Relaxed crystal structures

Sr2Pd4As3 (I-4m2), relaxed in r2SCAN:
{"group": "I-4m2", "cell": {"a": 4.323, "c": 20.059}, "sites": [["Sr", "4e", 0, 0, 0.1282], ["Pd", "4e", 0, 0, 0.3045], ["Pd", "4f", 0, 0.5, 0.4996], ["As", "2c", 0, 0.5, 0.25], ["As", "4e", 0, 0, 0.4278]]}

Pr2Pd4P3 (I-4m2), relaxed in r2SCAN:
{"group": "I-4m2", "cell": {"a": 4.166, "c": 19.233}, "sites": [["Pr", "4e", 0, 0, 0.1284], ["Pd", "4e", 0, 0, 0.3024], ["Pd", "4f", 0, 0.5, 0.4997], ["P", "2c", 0, 0.5, 0.25], ["P", "4e", 0, 0, 0.4262]]}

K2Pd4P3 (I-4m2), relaxed in r2SCAN:
{"group": "I-4m2", "cell": {"a": 4.203, "c": 19.384}, "sites": [["K", "4e", 0, 0, 0.1286], ["Pd", "4e", 0, 0, 0.3039], ["Pd", "4f", 0, 0.5, 0.5006], ["P", "2c", 0, 0.5, 0.25], ["P", "4e", 0, 0, 0.4308]]}
